Relaxed point defects in NiGeO2 (P21/c)

Each is one defect in a periodic cell, named by the atoms that it adds and removes. Nearby atoms may have rearranged, and its site needn't be the most stable one. Unless it was free, the lattice is the bulk crystal's, which may come from another functional.

One O vacancy (Ge32Ni32O63, net moment 2 μB), relaxed in r2SCAN+U:
127
Lattice="0 -11.6751 0 -2.989 5.8376 9.7516 -13.6521 11.6751 -5.1355" pbc="T T T"
Ni -13.837 2.444 -4.178
Ni -13.973 5.374 -3.915
Ni -13.855 11.191 -3.903
O -12.734 1.166 -3.059
O -12.829 6.95 -3.092
O -13.137 9.627 -2.842
O -7.887 -3.397 -2.627
O -7.876 2.436 -2.619
O -8.223 -0.726 -2.379
O -8.201 5.109 -2.386
Ge -12.06 8.47 -1.91
Ni -14.039 3.975 -1.843
Ge -12.129 2.569 -1.738
Ni -14.686 6.737 -1.721
Ni -14.656 12.583 -1.636
Ni -7.128 -4.95 -1.546
Ni -7.131 0.884 -1.54
Ni -14.641 9.645 -1.488
Ni -7.052 -2.031 -1.331
Ni -7.037 3.804 -1.328
Ge -9.696 -0.322 -1.127
Ge -9.685 5.517 -1.142
O -13.525 8.052 -0.659
O -5.981 -3.639 -0.487
O -13.4 2.004 -0.467
O -5.963 2.189 -0.485
O -13.741 5.38 -0.482
O -13.917 11.137 -0.372
O -6.302 -0.482 -0.247
O -8.626 0.839 -0.184
O -6.293 5.359 -0.248
O -8.621 6.676 -0.189
O -1.088 -4.948 -0.134
O -1.014 0.886 -0.044
O -8.949 4.005 0.05
O -8.969 -1.827 0.057
O -1.355 -7.66 0.182
O -1.387 -1.784 0.182
Ge -12.742 6.586 0.514
Ge -5.23 -5.146 0.699
Ge -5.233 0.68 0.706
Ge -12.813 12.191 0.669
Ni -7.88 -3.445 0.894
Ni -7.876 2.391 0.897
Ni -15.263 5.276 0.87
Ni -0.32 -3.41 0.981
Ni -15.426 11.155 0.957
Ni -7.792 -0.529 1.11
Ni -7.785 5.309 1.106
Ge -10.432 3.604 1.293
Ge -10.446 9.435 1.309
Ge -2.872 -2.197 1.408
Ge -2.753 -8.088 1.525
O -14.25 6.926 1.76
O -14.364 12.737 1.836
O -6.716 6.923 1.947
O -6.721 1.082 1.952
O -14.593 3.763 2.023
O -14.627 9.604 2.036
O -7.05 -2.081 2.19
O -9.374 2.439 2.248
O -7.043 3.754 2.191
O -1.809 -3.377 2.344
O -9.372 8.273 2.251
O -1.467 -9.106 2.426
O -9.716 -0.735 2.499
O -9.707 5.104 2.487
O -2.157 -6.533 2.571
O -2.126 -0.681 2.599
Ge -13.563 2.558 2.969
Ge -13.543 8.449 2.964
Ge -5.981 -3.246 3.139
Ge -5.982 2.589 3.148
Ni -16.189 6.73 3.174
Ni -8.637 0.882 3.333
Ni -8.628 6.721 3.331
Ni -16.122 9.663 3.384
Ni -16.086 15.513 3.383
Ni -8.541 -2.036 3.547
Ni -8.54 3.803 3.544
Ge -11.189 5.508 3.737
Ge -11.198 11.341 3.748
Ge -3.616 -0.296 3.828
Ge -3.593 -6.187 3.874
O -15.034 8.048 4.236
O -15.046 13.883 4.24
O -7.477 2.189 4.39
O -7.465 8.026 4.385
O -15.344 5.386 4.498
O -15.423 11.186 4.532
O -7.799 -0.48 4.629
O -7.795 5.355 4.624
O -10.128 0.834 4.689
O -10.123 6.672 4.685
O -2.479 -5.017 4.792
O -2.553 0.87 4.776
O -10.456 4.005 4.93
O -10.452 9.831 4.937
O -2.901 -1.834 5.025
O -2.955 4.044 5.095
Ge -14.255 6.553 5.416
Ge -14.334 12.362 5.437
Ge -6.737 0.687 5.579
Ge -6.724 6.515 5.574
Ni -9.382 2.39 5.77
Ni -1.804 2.428 5.847
Ni -9.373 8.224 5.772
Ni -1.798 -3.449 5.87
Ni -9.291 -0.532 5.985
Ni -9.286 5.309 5.981
Ge -11.941 3.606 6.176
Ge -11.93 9.436 6.183
Ge -4.371 -2.247 6.271
Ge -4.381 3.651 6.331
O -8.221 1.086 6.827
O -8.212 6.917 6.824
O -8.548 3.758 7.065
O -8.537 9.59 7.066
O -3.289 -3.394 7.226
O -3.276 2.476 7.235
O -3.636 -0.718 7.461
O -3.638 5.147 7.527
Ge -7.48 2.599 8.018
Ge -7.469 8.424 8.012
Ni -2.55 0.908 8.306
Ge -5.121 -0.312 8.701
Ge -5.096 5.563 8.757
